Relaxed structures from a DFT study of Al on Ir's site at the 1/2⟨110⟩ 60° dislocation in Ir (Fm-3m)

They can include metastable forms and reference structures, such as a clean host or a free molecule. Learned potentials proposed many of the starting structures, and made any amorphous part.

The defect in the dipole's cell (AlIr629), relaxed in PBEsol with the first 429 atoms held:
630
Lattice="41.2196 0 -0.6772 1.2199 26.5685 0.7014 0 0 8.1259" pbc="T T T"
Ir 34.02 0.874 -0.262
Ir 29.19 1.041 -0.292
Ir 24.336 1.26 -0.314
Ir 38.848 0.854 -0.192
Ir 35.643 3.057 -0.193
Ir 30.854 3.17 -0.224
Ir 26.027 3.374 -0.24
Ir 32.51 5.323 -0.163
Ir 27.737 5.492 -0.171
Ir 22.82 5.698 -0.175
Ir 40.429 3.069 -0.131
Ir 37.247 5.254 -0.142
Ir 34.148 7.5 -0.118
Ir 38.822 7.468 -0.115
Ir 29.502 7.641 -0.119
Ir 24.94 7.872 -0.109
Ir 20.484 8.04 -0.073
Ir 35.735 9.694 -0.085
Ir 40.367 9.702 -0.11
Ir 31.114 9.81 -0.072
Ir 26.536 10.019 -0.053
Ir 37.292 11.902 -0.063
Ir 38.824 14.131 -0.053
Ir 40.341 16.377 -0.074
Ir 41.806 18.627 -0.056
Ir 16.011 7.983 0.024
Ir 32.693 11.983 -0.032
Ir 28.119 12.183 -0.007
Ir 34.266 14.157 0.003
Ir 29.71 14.351 0.036
Ir 35.823 16.353 0.028
Ir 31.289 16.51 0.081
Ir 37.31 18.581 0.092
Ir 32.864 18.65 0.14
Ir 28.342 18.902 0.157
Ir 35.217 20.875 0.216
Ir 30.177 21.048 0.21
Ir 11.497 7.925 0.259
Ir 40.238 20.882 0.269
Ir 36.831 23.016 0.337
Ir 31.897 23.159 0.285
Ir 27.056 23.379 0.269
Ir 28.732 25.497 0.338
Ir 8.376 9.992 0.387
Ir 5.27 12.09 0.448
Ir 6.76 14.384 0.36
Ir 3.665 16.476 0.445
Ir 38.463 25.213 0.425
Ir 33.594 25.281 0.363
Ir 2.274 7.549 0.544
Ir 6.922 7.704 0.468
Ir 3.773 9.811 0.503
Ir 2.172 14.21 0.516
Ir 41.779 23.073 0.463
Ir 2.463 0.949 0.604
Ir 3.997 3.19 0.607
Ir 0.762 5.301 0.563
Ir 5.506 5.436 0.586
Ir 0.671 11.952 0.553
Ir 7.292 1.122 0.678
Ir 8.803 3.365 0.669
Ir 10.305 5.602 0.677
Ir 13.699 3.519 0.879
Ir 21.9 1.357 1.022
Ir 18.641 3.585 1.041
Ir 36.431 0.846 1.119
Ir 31.609 0.943 1.074
Ir 26.766 1.15 1.052
Ir 33.252 3.097 1.143
Ir 28.447 3.265 1.122
Ir 23.597 3.489 1.104
Ir 15.245 5.711 1.092
Ir 38.034 3.048 1.187
Ir 34.88 5.274 1.2
Ir 39.614 5.263 1.228
Ir 30.131 5.398 1.186
Ir 25.317 5.599 1.183
Ir 20.22 5.746 1.175
Ir 36.484 7.469 1.239
Ir 41.159 7.496 1.235
Ir 31.819 7.558 1.235
Ir 27.206 7.746 1.238
Ir 18.258 8.008 1.315
Ir 22.705 7.995 1.259
Ir 33.421 9.737 1.276
Ir 38.051 9.682 1.26
Ir 28.818 9.905 1.289
Ir 24.265 10.141 1.319
Ir 34.992 11.925 1.309
Ir 39.591 11.913 1.266
Ir 30.401 12.073 1.334
Ir 36.546 14.123 1.334
Ir 41.104 14.159 1.255
Ir 38.084 16.353 1.338
Ir 3.972 20.985 1.343
Ir 2.131 25.277 1.271
Ir 25.842 12.299 1.363
Ir 31.987 14.239 1.375
Ir 27.432 14.466 1.405
Ir 33.558 16.403 1.414
Ir 39.549 18.618 1.397
Ir 5.482 23.209 1.39
Ir 6.988 25.452 1.382
Ir 13.752 7.978 1.495
Ir 29.015 16.632 1.451
Ir 35.088 18.574 1.476
Ir 30.62 18.785 1.506
Ir 32.638 20.94 1.566
Ir 37.769 20.859 1.583
Ir 27.77 21.151 1.564
Ir 29.471 23.274 1.63
Ir 9.222 7.81 1.74
Ir 10.664 10.097 1.656
Ir 7.565 12.187 1.735
Ir 5.95 16.577 1.71
Ir 39.316 23.04 1.737
Ir 34.341 23.053 1.656
Ir 36.027 25.218 1.743
Ir 31.159 25.386 1.703
Ir 26.309 25.604 1.682
Ir 6.079 9.893 1.807
Ir 4.466 14.286 1.794
Ir 40.907 25.24 1.843
Ir 0.049 0.886 1.904
Ir 1.602 3.119 1.934
Ir 3.131 5.362 1.928
Ir 4.603 7.618 1.871
Ir 1.461 9.747 1.895
Ir 2.972 12.011 1.86
Ir 1.386 16.41 1.887
Ir 2.84 18.652 1.851
Ir 4.875 1.031 1.997
Ir 6.399 3.274 1.99
Ir 7.892 5.521 1.958
Ir 11.224 3.461 2.081
Ir 16.165 3.555 2.34
Ir 12.782 5.647 2.277
Ir 34.02 0.874 2.447
Ir 29.19 1.041 2.416
Ir 24.336 1.26 2.395
Ir 21.138 3.581 2.435
Ir 1.477 20.935 2.418
Ir 38.848 0.854 2.517
Ir 35.643 3.057 2.515
Ir 30.854 3.17 2.485
Ir 26.027 3.374 2.469
Ir 32.51 5.323 2.546
Ir 27.737 5.492 2.538
Ir 17.706 5.741 2.507
Ir 22.82 5.698 2.534
Ir 40.429 3.069 2.577
Ir 37.247 5.254 2.567
Ir 34.148 7.5 2.59
Ir 38.822 7.468 2.594
Ir 29.502 7.641 2.589
Ir 24.94 7.872 2.6
Ir 20.484 8.04 2.636
Ir 35.735 9.694 2.624
Ir 40.367 9.702 2.598
Ir 31.114 9.81 2.636
Ir 37.292 11.902 2.645
Ir 40.341 16.377 2.635
Ir 16.011 7.983 2.732
Ir 26.536 10.019 2.656
Ir 32.693 11.983 2.677
Ir 28.119 12.183 2.702
Ir 38.824 14.131 2.655
Ir 34.266 14.157 2.712
Ir 29.71 14.351 2.745
Ir 35.823 16.353 2.737
Ir 41.806 18.627 2.653
Ir 3.046 23.114 2.665
Ir 4.559 25.355 2.693
Ir 31.289 16.51 2.79
Ir 37.31 18.581 2.8
Ir 32.864 18.65 2.849
Ir 28.342 18.902 2.866
Ir 35.217 20.875 2.925
Ir 30.177 21.048 2.919
Ir 11.497 7.925 2.968
Ir 40.238 20.882 2.977
Ir 36.831 23.016 3.045
Ir 31.897 23.159 2.993
Ir 27.056 23.379 2.977
Ir 28.732 25.497 3.046
Ir 8.376 9.992 3.096
Ir 6.76 14.384 3.069
Ir 5.106 18.754 3.079
Ir 38.463 25.213 3.134
Ir 33.594 25.281 3.072
Ir 6.922 7.704 3.177
Ir 3.773 9.811 3.212
Ir 5.27 12.09 3.156
Ir 2.172 14.21 3.225
Ir 3.665 16.476 3.154
Ir 41.779 23.073 3.171
Ir 2.463 0.949 3.312
Ir 3.997 3.19 3.316
Ir 0.762 5.301 3.272
Ir 5.506 5.436 3.295
Ir 2.274 7.549 3.253
Ir 0.671 11.952 3.262
Ir 7.292 1.122 3.386
Ir 8.803 3.365 3.377
Ir 10.305 5.602 3.386
Ir 13.699 3.519 3.587
Ir 21.9 1.357 3.731
Ir 18.641 3.585 3.749
Ir 36.431 0.846 3.828
Ir 31.609 0.943 3.783
Ir 26.766 1.15 3.761
Ir 28.447 3.265 3.831
Ir 23.597 3.489 3.813
Ir 15.245 5.711 3.801
Ir 38.034 3.048 3.895
Ir 33.252 3.097 3.852
Ir 34.88 5.274 3.908
Ir 39.614 5.263 3.937
Ir 30.131 5.398 3.894
Ir 25.317 5.599 3.892
Ir 20.22 5.746 3.883
Ir 36.484 7.469 3.947
Ir 41.159 7.496 3.944
Ir 31.819 7.558 3.943
Ir 27.206 7.746 3.947
Ir 18.258 8.008 4.023
Ir 22.705 7.995 3.968
Ir 33.421 9.737 3.985
Ir 38.051 9.682 3.968
Ir 28.818 9.905 3.998
Ir 24.265 10.141 4.028
Ir 34.992 11.925 4.018
Ir 39.591 11.913 3.974
Ir 30.401 12.073 4.043
Ir 36.546 14.123 4.043
Ir 41.104 14.159 3.963
Ir 38.084 16.353 4.047
Ir 2.131 25.277 3.98
Ir 25.842 12.299 4.071
Ir 31.987 14.239 4.084
Ir 27.432 14.466 4.114
Ir 33.558 16.403 4.122
Ir 39.549 18.618 4.106
Ir 3.972 20.985 4.051
Ir 5.482 23.209 4.098
Ir 6.988 25.452 4.091
Ir 13.752 7.978 4.203
Ir 29.015 16.632 4.16
Ir 35.088 18.574 4.184
Ir 30.62 18.785 4.215
Ir 32.638 20.94 4.275
Ir 37.769 20.859 4.292
Ir 27.77 21.151 4.273
Ir 29.471 23.274 4.339
Ir 9.222 7.81 4.449
Ir 10.664 10.097 4.365
Ir 7.565 12.187 4.444
Ir 5.95 16.577 4.419
Ir 39.316 23.04 4.446
Ir 34.341 23.053 4.365
Ir 31.159 25.386 4.411
Ir 26.309 25.604 4.39
Ir 6.079 9.893 4.516
Ir 4.466 14.286 4.503
Ir 36.027 25.218 4.452
Ir 0.049 0.886 4.613
Ir 1.602 3.119 4.642
Ir 3.131 5.362 4.637
Ir 4.603 7.618 4.579
Ir 1.461 9.747 4.604
Ir 2.972 12.011 4.569
Ir 1.386 16.41 4.595
Ir 2.84 18.652 4.56
Ir 40.907 25.24 4.552
Ir 4.875 1.031 4.705
Ir 6.399 3.274 4.699
Ir 7.892 5.521 4.667
Ir 11.224 3.461 4.79
Ir 16.165 3.555 5.048
Ir 12.782 5.647 4.985
Ir 29.19 1.041 5.125
Ir 24.336 1.26 5.103
Ir 21.138 3.581 5.144
Ir 1.477 20.935 5.127
Ir 34.02 0.874 5.156
Ir 38.848 0.854 5.226
Ir 35.643 3.057 5.224
Ir 30.854 3.17 5.194
Ir 26.027 3.374 5.178
Ir 27.737 5.492 5.246
Ir 17.706 5.741 5.216
Ir 22.82 5.698 5.243
Ir 40.429 3.069 5.286
Ir 32.51 5.323 5.254
Ir 37.247 5.254 5.275
Ir 34.148 7.5 5.299
Ir 38.822 7.468 5.302
Ir 29.502 7.641 5.298
Ir 24.94 7.872 5.308
Ir 20.484 8.04 5.344
Ir 35.735 9.694 5.333
Ir 40.367 9.702 5.307
Ir 31.114 9.81 5.345
Ir 40.341 16.377 5.343
Ir 16.011 7.983 5.441
Ir 26.536 10.019 5.365
Ir 37.292 11.902 5.354
Ir 32.693 11.983 5.385
Ir 28.119 12.183 5.411
Ir 38.824 14.131 5.364
Ir 34.266 14.157 5.42
Ir 35.823 16.353 5.446
Ir 41.806 18.627 5.361
Ir 3.046 23.114 5.374
Ir 4.559 25.355 5.402
Ir 29.71 14.351 5.454
Ir 31.289 16.51 5.499
Ir 37.31 18.581 5.509
Ir 32.864 18.65 5.557
Ir 28.342 18.902 5.574
Ir 35.217 20.875 5.634
Ir 30.177 21.048 5.628
Ir 11.497 7.925 5.676
Ir 40.238 20.882 5.686
Ir 31.897 23.159 5.702
Ir 27.056 23.379 5.686
Ir 8.376 9.992 5.804
Ir 6.76 14.384 5.778
Ir 5.106 18.754 5.788
Ir 36.831 23.016 5.754
Ir 38.463 25.213 5.842
Ir 33.594 25.281 5.78
Ir 28.732 25.497 5.755
Ir 6.922 7.704 5.885
Ir 3.773 9.811 5.921
Ir 5.27 12.09 5.865
Ir 2.172 14.21 5.933
Ir 3.665 16.476 5.862
Ir 41.779 23.073 5.88
Ir 2.463 0.949 6.021
Ir 3.997 3.19 6.024
Ir 0.762 5.301 5.981
Ir 5.506 5.436 6.003
Ir 2.274 7.549 5.961
Ir 0.671 11.952 5.971
Ir 7.292 1.122 6.095
Ir 8.803 3.365 6.086
Ir 10.305 5.602 6.094
Ir 13.699 3.519 6.296
Ir 21.9 1.357 6.439
Ir 36.431 0.846 6.537
Ir 31.609 0.943 6.492
Ir 26.766 1.15 6.47
Ir 28.447 3.265 6.539
Ir 23.597 3.489 6.521
Ir 18.641 3.585 6.458
Ir 15.245 5.711 6.509
Ir 38.034 3.048 6.604
Ir 33.252 3.097 6.561
Ir 34.88 5.274 6.617
Ir 39.614 5.263 6.645
Ir 30.131 5.398 6.603
Ir 25.317 5.599 6.6
Ir 20.22 5.746 6.592
Ir 36.484 7.469 6.656
Ir 41.159 7.496 6.652
Ir 31.819 7.558 6.652
Ir 27.206 7.746 6.655
Ir 18.258 8.008 6.732
Ir 22.705 7.995 6.677
Ir 33.421 9.737 6.694
Ir 38.051 9.682 6.677
Ir 28.818 9.905 6.707
Ir 24.265 10.141 6.737
Ir 34.992 11.925 6.726
Ir 39.591 11.913 6.683
Ir 41.104 14.159 6.672
Ir 2.131 25.277 6.689
Ir 30.401 12.073 6.752
Ir 25.842 12.299 6.78
Ir 36.546 14.123 6.752
Ir 31.987 14.239 6.792
Ir 27.432 14.466 6.823
Ir 33.558 16.403 6.831
Ir 38.084 16.353 6.755
Ir 39.549 18.618 6.814
Ir 3.972 20.985 6.76
Ir 5.482 23.209 6.807
Ir 6.988 25.452 6.799
Ir 13.752 7.978 6.912
Ir 29.015 16.632 6.869
Ir 35.088 18.574 6.893
Ir 30.62 18.785 6.923
Ir 32.638 20.94 6.983
Ir 37.769 20.859 7.001
Ir 27.77 21.151 6.981
Ir 29.471 23.274 7.048
Ir 10.664 10.097 7.074
Ir 5.95 16.577 7.128
Ir 34.341 23.053 7.074
Ir 31.159 25.386 7.12
Ir 26.309 25.604 7.099
Ir 9.222 7.81 7.158
Ir 6.079 9.893 7.224
Ir 7.565 12.187 7.153
Ir 4.466 14.286 7.211
Ir 39.316 23.04 7.155
Ir 36.027 25.218 7.16
Ir 0.049 0.886 7.322
Ir 3.131 5.362 7.346
Ir 4.603 7.618 7.288
Ir 1.461 9.747 7.313
Ir 2.972 12.011 7.277
Ir 1.386 16.41 7.304
Ir 2.84 18.652 7.269
Ir 40.907 25.24 7.261
Ir 4.875 1.031 7.414
Ir 1.602 3.119 7.351
Ir 6.399 3.274 7.407
Ir 7.892 5.521 7.376
Ir 11.224 3.461 7.498
Ir 12.782 5.647 7.694
Ir 16.165 3.555 7.757
Ir 1.477 20.935 7.836
Ir 21.138 3.581 7.852
Ir 17.706 5.741 7.925
Ir 3.046 23.114 8.083
Ir 4.559 25.355 8.11
Ir 5.106 18.754 8.497
Ir 21.997 10.23 -0.011
Ir 23.564 12.403 0.024
Ir 17.474 10.245 0.074
Ir 19.002 12.497 0.07
Ir 25.146 14.57 0.064
Ir 15.954 14.686 0.139
Ir 20.554 14.696 0.09
Ir 26.727 16.74 0.108
Ir 22.118 16.886 0.119
Ir 12.946 10.178 0.213
Ir 14.444 12.433 0.158
Ir 11.352 14.571 0.23
Ir 23.702 19.074 0.159
Ir 25.383 21.24 0.206
Ir 9.859 12.287 0.304
Ir 23.892 25.695 0.313
Ir 12.146 1.302 0.774
Ir 17.029 1.387 0.948
Ir 19.732 10.261 1.377
Ir 21.284 12.468 1.398
Ir 22.851 14.65 1.431
Ir 15.215 10.219 1.49
Ir 16.724 12.465 1.462
Ir 13.653 14.638 1.535
Ir 18.253 14.696 1.461
Ir 24.428 16.827 1.468
Ir 15.176 16.901 1.517
Ir 19.799 16.924 1.479
Ir 12.031 19.035 1.535
Ir 26.035 19 1.512
Ir 16.707 19.13 1.53
Ir 21.39 19.122 1.509
Ir 8.788 21.142 1.481
Ir 13.543 21.283 1.503
Ir 18.265 21.344 1.535
Ir 10.292 23.388 1.457
Ir 15.076 23.53 1.512
Ir 11.819 25.63 1.455
Ir 12.153 12.372 1.579
Ir 9.053 14.483 1.645
Ir 10.545 16.766 1.585
Ir 7.399 18.868 1.625
Ir 23.008 21.308 1.555
Ir 24.653 23.468 1.613
Ir 19.865 23.555 1.581
Ir 16.654 25.744 1.566
Ir 21.483 25.749 1.647
Ir 9.72 1.217 2.072
Ir 14.584 1.353 2.225
Ir 19.469 1.398 2.348
Ir 21.997 10.23 2.698
Ir 23.564 12.403 2.733
Ir 17.474 10.245 2.783
Ir 19.005 12.482 2.779
Ir 25.146 14.57 2.772
Ir 15.953 14.684 2.849
Ir 20.548 14.698 2.8
Ir 26.727 16.741 2.816
Ir 22.115 16.892 2.829
Ir 6.396 21.055 2.808
Ir 11.17 21.218 2.849
Ir 7.888 23.301 2.781
Ir 12.691 23.462 2.838
Ir 9.407 25.544 2.773
Ir 12.945 10.177 2.922
Ir 14.444 12.429 2.865
Ir 11.349 14.57 2.938
Ir 12.858 16.841 2.898
Ir 17.485 16.921 2.851
Ir 9.709 18.96 2.924
Ir 14.376 19.093 2.879
Ir 19.042 19.142 2.868
Ir 23.717 19.074 2.868
Ir 25.382 21.241 2.915
Ir 15.907 21.331 2.877
Ir 20.637 21.342 2.9
Ir 17.473 23.553 2.905
Ir 14.232 25.703 2.858
Ir 9.859 12.286 3.013
Ir 8.244 16.679 2.994
Ir 22.26 23.529 2.952
Ir 23.893 25.696 3.022
Ir 19.069 25.764 2.969
Ir 12.146 1.304 3.485
Ir 17.028 1.386 3.657
Ir 19.733 10.259 4.088
Ir 21.284 12.47 4.106
Ir 22.85 14.65 4.139
Ir 15.216 10.219 4.199
Ir 16.726 12.47 4.17
Ir 13.647 14.627 4.242
Ir 18.249 14.705 4.174
Ir 24.426 16.827 4.177
Ir 15.171 16.891 4.221
Ir 19.795 16.927 4.19
Ir 12.039 19.033 4.243
Ir 26.036 19.001 4.222
Al 16.709 19.137 4.217
Ir 21.381 19.124 4.22
Ir 8.79 21.141 4.19
Ir 13.546 21.28 4.214
Ir 18.272 21.354 4.239
Ir 10.292 23.388 4.165
Ir 15.083 23.523 4.223
Ir 11.821 25.628 4.164
Ir 12.156 12.377 4.287
Ir 10.548 16.769 4.292
Ir 7.398 18.868 4.335
Ir 23.004 21.305 4.263
Ir 24.652 23.468 4.322
Ir 19.876 23.566 4.289
Ir 16.652 25.741 4.274
Ir 9.054 14.483 4.354
Ir 21.478 25.744 4.355
Ir 9.72 1.218 4.78
Ir 14.584 1.353 4.934
Ir 19.469 1.398 5.056
Ir 21.997 10.23 5.407
Ir 23.564 12.403 5.442
Ir 17.474 10.245 5.491
Ir 19.005 12.481 5.485
Ir 25.146 14.57 5.481
Ir 20.548 14.697 5.508
Ir 26.727 16.741 5.525
Ir 17.484 16.925 5.549
Ir 22.115 16.891 5.537
Ir 6.396 21.055 5.516
Ir 7.888 23.301 5.489
Ir 12.691 23.462 5.547
Ir 9.408 25.544 5.481
Ir 12.945 10.178 5.63
Ir 14.444 12.429 5.577
Ir 11.349 14.57 5.649
Ir 15.953 14.684 5.555
Ir 12.857 16.841 5.604
Ir 9.709 18.96 5.631
Ir 14.374 19.094 5.575
Ir 19.042 19.143 5.566
Ir 23.717 19.074 5.575
Ir 11.17 21.218 5.558
Ir 25.382 21.241 5.624
Ir 15.905 21.334 5.576
Ir 20.637 21.342 5.606
Ir 17.473 23.553 5.611
Ir 14.232 25.703 5.565
Ir 9.858 12.286 5.721
Ir 8.244 16.679 5.702
Ir 22.26 23.53 5.664
Ir 23.893 25.695 5.731
Ir 19.069 25.764 5.68
Ir 12.148 1.302 6.195
Ir 17.028 1.386 6.366
Ir 19.732 10.261 6.799
Ir 21.284 12.468 6.815
Ir 22.851 14.65 6.847
Ir 15.215 10.218 6.907
Ir 16.725 12.464 6.878
Ir 13.653 14.638 6.948
Ir 18.252 14.697 6.883
Ir 24.428 16.827 6.885
Ir 15.177 16.901 6.924
Ir 19.797 16.925 6.902
Ir 26.035 19.001 6.933
Ir 16.707 19.131 6.906
Ir 21.389 19.122 6.929
Ir 8.787 21.143 6.898
Ir 13.542 21.282 6.926
Ir 18.265 21.344 6.943
Ir 10.292 23.388 6.873
Ir 15.077 23.53 6.933
Ir 11.819 25.63 6.872
Ir 12.153 12.371 6.997
Ir 10.545 16.766 7.001
Ir 7.4 18.868 7.046
Ir 12.03 19.035 6.956
Ir 23.009 21.308 6.971
Ir 24.653 23.468 7.03
Ir 19.865 23.555 6.995
Ir 16.654 25.745 6.982
Ir 9.054 14.483 7.063
Ir 21.483 25.749 7.065
Ir 9.719 1.217 7.489
Ir 14.582 1.354 7.642
Ir 19.468 1.397 7.765
Ir 6.396 21.055 8.225
Ir 7.887 23.302 8.198
Ir 9.407 25.544 8.19
Ir 12.86 16.842 8.313
Ir 17.487 16.925 8.265
Ir 9.724 18.96 8.339
Ir 14.375 19.097 8.289
Ir 19.041 19.139 8.281
Ir 11.165 21.223 8.266
Ir 15.903 21.328 8.288
Ir 20.635 21.34 8.316
Ir 12.684 23.464 8.255
Ir 17.473 23.55 8.322
Ir 14.24 25.688 8.276
Ir 8.243 16.68 8.411
Ir 22.257 23.528 8.371
Ir 19.069 25.761 8.387

The defect in the perfect supercell (AlIr242), relaxed in PBEsol with the first 39 atoms held:
243
Lattice="21.1117 0 1.3543 11.7287 19.9043 1.3543 0 0 8.1259" pbc="T T T"
Ir 7.037 6.635 1.354
Ir 8.601 8.846 1.354
Ir 7.819 4.423 2.709
Ir 9.383 6.635 2.709
Ir 6.255 8.846 2.709
Ir 10.947 8.846 2.709
Ir 17.202 11.058 2.709
Ir 21.894 11.058 2.709
Ir 18.766 13.27 2.709
Ir 20.33 15.481 2.709
Ir 7.037 6.635 4.063
Ir 8.601 8.846 4.063
Ir 19.548 11.058 4.063
Ir 24.239 11.058 4.063
Ir 21.112 13.27 4.063
Ir 7.819 4.423 5.417
Ir 9.383 6.635 5.417
Ir 6.255 8.846 5.417
Ir 10.947 8.846 5.417
Ir 17.202 11.058 5.417
Ir 21.894 11.058 5.417
Ir 18.766 13.27 5.417
Ir 20.33 15.481 5.417
Ir 7.037 6.635 6.772
Ir 8.601 8.846 6.772
Ir 19.548 11.058 6.772
Ir 24.239 11.058 6.772
Ir 21.112 13.27 6.772
Ir 7.819 4.423 8.126
Ir 9.383 6.635 8.126
Ir 6.255 8.846 8.126
Ir 10.947 8.846 8.126
Ir 17.202 11.058 8.126
Ir 21.894 11.058 8.126
Ir 18.766 13.27 8.126
Ir 20.33 15.481 8.126
Ir 19.548 11.058 9.48
Ir 24.239 11.058 9.48
Ir 21.112 13.27 9.48
Ir 16.418 0 1.349
Ir 17.983 2.209 1.35
Ir 2.354 0 1.356
Ir 7.035 0 1.355
Ir 11.726 -0.001 1.354
Ir 3.911 2.214 1.353
Ir 8.601 2.211 1.354
Ir 13.295 2.21 1.354
Ir 5.474 4.424 1.354
Ir 10.165 4.423 1.354
Ir 14.858 4.422 1.354
Ir 11.729 6.634 1.354
Ir 16.419 6.637 1.353
Ir 13.293 8.845 1.353
Ir 10.164 11.057 1.354
Ir 14.855 11.059 1.354
Ir 11.729 13.267 1.353
Ir 13.29 15.483 1.354
Ir 4.679 0 2.709
Ir 9.383 -0.001 2.71
Ir 14.066 0 2.711
Ir 18.768 0 2.682
Ir 1.56 2.208 2.708
Ir 6.256 2.212 2.708
Ir 10.945 2.212 2.708
Ir 15.642 2.208 2.711
Ir 20.323 2.201 2.703
Ir 3.126 4.422 2.708
Ir 12.511 4.423 2.707
Ir 17.198 4.431 2.711
Ir 21.892 4.42 2.706
Ir 4.691 6.634 2.708
Ir 14.074 6.635 2.708
Ir 18.767 6.636 2.707
Ir 23.457 6.635 2.709
Ir 15.639 8.845 2.71
Ir 20.33 8.847 2.708
Ir 25.021 8.846 2.709
Ir 7.818 11.057 2.709
Ir 12.51 11.06 2.71
Ir 26.584 11.057 2.708
Ir 9.381 13.267 2.708
Ir 14.075 13.269 2.708
Ir 23.457 13.269 2.709
Ir 28.15 13.267 2.71
Ir 10.949 15.473 2.711
Ir 15.638 15.482 2.708
Ir 25.019 15.48 2.71
Ir 29.713 15.482 2.707
Ir 12.506 17.695 2.712
Ir 17.203 17.692 2.709
Ir 21.894 17.692 2.709
Ir 26.586 17.694 2.707
Ir 31.276 17.693 2.704
Ir 2.354 0 4.06
Ir 7.037 0 4.061
Ir 11.741 -0.001 4.062
Ir 16.425 0.003 4.061
Ir 3.911 2.214 4.063
Ir 8.601 2.212 4.063
Ir 13.291 2.215 4.062
Ir 17.983 2.206 4.063
Ir 5.474 4.423 4.063
Ir 10.165 4.424 4.063
Ir 14.852 4.423 4.062
Ir 19.545 4.418 4.062
Ir 11.728 6.636 4.063
Ir 16.424 6.623 4.063
Ir 21.111 6.633 4.062
Ir 13.291 8.847 4.063
Ir 17.984 8.847 4.062
Ir 22.676 8.847 4.063
Ir 10.165 11.057 4.063
Ir 14.858 11.057 4.063
Ir 11.724 13.281 4.063
Ir 16.421 13.269 4.063
Ir 25.803 13.269 4.064
Ir 13.297 15.481 4.063
Ir 17.983 15.48 4.063
Ir 22.675 15.481 4.063
Ir 27.369 15.483 4.061
Ir 14.857 17.689 4.063
Ir 19.548 17.692 4.063
Ir 24.238 17.69 4.063
Ir 28.937 17.702 4.059
Ir 0.001 0.001 5.422
Ir 4.695 0.001 5.418
Ir 9.385 0 5.416
Ir 14.066 0 5.415
Ir 18.764 -0.001 5.442
Ir 1.562 2.21 5.418
Ir 6.255 2.212 5.416
Ir 10.946 2.212 5.417
Ir 15.643 2.209 5.414
Ir 20.323 2.202 5.42
Ir 3.13 4.423 5.416
Ir 12.511 4.422 5.418
Ir 17.199 4.431 5.415
Ir 21.892 4.421 5.419
Ir 4.692 6.635 5.417
Ir 14.074 6.635 5.417
Ir 18.768 6.637 5.418
Ir 23.457 6.635 5.416
Ir 15.639 8.845 5.415
Ir 20.33 8.847 5.417
Ir 25.021 8.846 5.417
Ir 7.819 11.057 5.417
Ir 12.51 11.059 5.416
Ir 26.584 11.057 5.418
Ir 9.382 13.268 5.418
Ir 14.075 13.269 5.417
Ir 23.458 13.27 5.417
Ir 28.15 13.271 5.418
Ir 10.95 15.473 5.415
Ir 15.638 15.481 5.418
Ir 25.023 15.482 5.417
Ir 29.715 15.485 5.418
Ir 12.507 17.697 5.414
Ir 17.204 17.692 5.417
Ir 21.893 17.692 5.418
Ir 26.589 17.696 5.418
Ir 31.278 17.698 5.416
Ir 32.836 19.902 5.418
Ir 2.346 0.001 6.771
Ir 7.036 0 6.772
Ir 11.726 -0.001 6.772
Ir 16.42 -0.001 6.776
Ir 3.907 2.212 6.771
Ir 8.601 2.211 6.771
Ir 13.296 2.209 6.771
Ir 17.985 2.212 6.775
Ir 5.474 4.424 6.771
Ir 10.164 4.423 6.771
Ir 14.858 4.421 6.771
Ir 19.547 4.421 6.772
Ir 11.729 6.634 6.771
Ir 16.42 6.637 6.772
Ir 21.111 6.637 6.77
Ir 13.294 8.845 6.772
Ir 17.984 8.847 6.771
Ir 22.676 8.847 6.772
Ir 10.164 11.057 6.772
Ir 14.855 11.059 6.772
Ir 11.73 13.267 6.773
Ir 16.42 13.27 6.771
Ir 25.803 13.269 6.771
Ir 13.29 15.483 6.771
Ir 17.983 15.481 6.771
Ir 22.675 15.48 6.772
Ir 27.369 15.483 6.773
Ir 14.853 17.694 6.772
Ir 19.548 17.693 6.772
Ir 24.238 17.69 6.772
Ir 28.938 17.703 6.777
Ir 0 0.001 8.121
Ir 4.694 0 8.125
Ir 9.384 0 8.125
Ir 14.074 -0.001 8.126
Al 18.766 0 8.126
Ir 1.562 2.21 8.123
Ir 6.256 2.212 8.125
Ir 10.948 2.212 8.126
Ir 15.645 2.207 8.125
Ir 20.328 2.209 8.124
Ir 3.13 4.423 8.127
Ir 12.511 4.423 8.125
Ir 17.204 4.423 8.126
Ir 21.9 4.432 8.125
Ir 4.691 6.636 8.125
Ir 14.075 6.633 8.125
Ir 18.766 6.633 8.125
Ir 23.454 6.629 8.125
Ir 15.639 8.847 8.126
Ir 20.33 8.847 8.125
Ir 25.02 8.845 8.126
Ir 7.819 11.057 8.126
Ir 12.51 11.058 8.126
Ir 26.586 11.059 8.126
Ir 9.383 13.271 8.126
Ir 14.074 13.271 8.126
Ir 23.457 13.268 8.126
Ir 28.15 13.267 8.125
Ir 10.945 15.481 8.126
Ir 15.638 15.482 8.126
Ir 25.019 15.481 8.125
Ir 29.714 15.483 8.127
Ir 12.503 17.697 8.126
Ir 17.201 17.693 8.126
Ir 21.893 17.692 8.127
Ir 26.586 17.694 8.128
Ir 31.277 17.695 8.13
Ir 19.547 4.421 9.478
Ir 21.11 6.636 9.481
Ir 17.985 8.847 9.48
Ir 22.674 8.845 9.48
Ir 16.42 13.27 9.481
Ir 25.807 13.275 9.481
Ir 17.985 15.482 9.48
Ir 22.675 15.48 9.48
Ir 27.361 15.472 9.48
Ir 14.853 17.695 9.481
Ir 19.547 17.694 9.48
Ir 24.242 17.692 9.48
Ir 28.932 17.695 9.482
